Relaxed crystal structures

HfMoGe (Pnma), relaxed in PBEsol:
{"group": "Pnma", "cell": {"a": 6.944, "b": 3.5, "c": 8.268}, "sites": [["Hf", "4c", 0.0488, 0.25, 0.1667], ["Mo", "4c", 0.1309, 0.25, 0.5623], ["Ge", "4c", 0.2516, 0.25, 0.8615]]}

Hf2TcPt (Fm-3m), relaxed in r2SCAN:
{"group": "Fm-3m", "cell": {"a": 6.55}, "sites": [["Hf", "8c", 0.25, 0.25, 0.25], ["Tc", "4a", 0, 0, 0], ["Pt", "4b", 0.5, 0.5, 0.5]]}

HfMoAl (Imma), relaxed in r2SCAN:
{"group": "Imma", "cell": {"a": 5.297, "b": 5.263, "c": 7.54}, "sites": [["Hf", "4e", 0, 0.25, 0.1304], ["Mo", "4b", 0, 0, 0.5], ["Al", "4d", 0.25, 0.25, 0.75]]}
